Relaxed crystal structures

Cu4Ge (I4/m), relaxed in r2SCAN:
{"group": "I4/m", "cell": {"a": 5.729, "c": 3.706}, "sites": [["Cu", "8h", 0.1952, 0.395, 0], ["Ge", "2a", 0, 0, 0]]}

LiCo6Ge6 (P6/mmm), relaxed in r2SCAN:
{"group": "P6/mmm", "cell": {"a": 5.008, "c": 7.55}, "sites": [["Li", "1a", 0, 0, 0], ["Co", "6i", 0.5, 0, 0.2501], ["Ge", "2c", "1/3", "2/3", 0], ["Ge", "2d", "1/3", "2/3", 0.5], ["Ge", "2e", 0, 0, 0.3311]]}

NaZnGe (P4/nmm), relaxed in r2SCAN:
{"group": "P4/nmm", "origin": 2, "cell": {"a": 4.019, "c": 7.483}, "sites": [["Na", "2c", 0.25, 0.25, 0.6423], ["Zn", "2a", 0.75, 0.25, 0], ["Ge", "2c", 0.25, 0.25, 0.2186]]}

Na2MgAlGe2 (P-4m2), relaxed in r2SCAN:
{"group": "P-4m2", "cell": {"a": 4.203, "c": 7.538}, "sites": [["Na", "2g", 0, 0.5, 0.6357], ["Mg", "1a", 0, 0, 0], ["Al", "1b", 0.5, 0.5, 0], ["Ge", "2g", 0, 0.5, 0.2217]]}

K2MgAlGe2 (P-4m2), relaxed in PBEsol:
{"group": "P-4m2", "cell": {"a": 4.321, "c": 8.437}, "sites": [["K", "2g", 0, 0.5, 0.6469], ["Mg", "1a", 0, 0, 0], ["Al", "1b", 0.5, 0.5, 0], ["Ge", "2g", 0, 0.5, 0.1944]]}

Cs2MgAlGe2 (P-4m2), relaxed in r2SCAN:
{"group": "P-4m2", "cell": {"a": 4.493, "c": 9.375}, "sites": [["Cs", "2g", 0, 0.5, 0.6541], ["Mg", "1a", 0, 0, 0], ["Al", "1b", 0.5, 0.5, 0], ["Ge", "2g", 0, 0.5, 0.1608]]}

Rb2MgAlGe2 (P-4m2), relaxed in r2SCAN:
{"group": "P-4m2", "cell": {"a": 4.422, "c": 8.895}, "sites": [["Rb", "2g", 0, 0.5, 0.6496], ["Mg", "1a", 0, 0, 0], ["Al", "1b", 0.5, 0.5, 0], ["Ge", "2g", 0, 0.5, 0.1773]]}

Rb2MgAlGe2 (P-4m2), relaxed in PBEsol:
{"group": "P-4m2", "cell": {"a": 4.387, "c": 8.857}, "sites": [["Rb", "2g", 0, 0.5, 0.652], ["Mg", "1a", 0, 0, 0], ["Al", "1b", 0.5, 0.5, 0], ["Ge", "2g", 0, 0.5, 0.1806]]}

Rb2MgAlGe2 (Pccm), relaxed in r2SCAN:
{"group": "Pccm", "cell": {"a": 6.418, "b": 8.553, "c": 6.379}, "sites": [["Al", "2e", 0, 0, 0.25], ["Mg", "2f", 0.5, 0, 0.25], ["Ge", "4q", 0.2304, 0.1721, 0], ["Rb", "4q", 0.2523, 0.651, 0]]}

Rb2MgAlGe2 (Pmma), relaxed in r2SCAN:
{"group": "Pmma", "cell": {"a": 11.688, "b": 4.26, "c": 7.95}, "sites": [["Rb", "2a", 0, 0, 0], ["Rb", "2d", 0, 0.5, 0.5], ["Al", "2e", 0.25, 0, 0.3313], ["Ge", "2e", 0.25, 0, 0.6407], ["Mg", "2f", 0.25, 0.5, 0.8399], ["Ge", "2f", 0.25, 0.5, 0.1721]]}
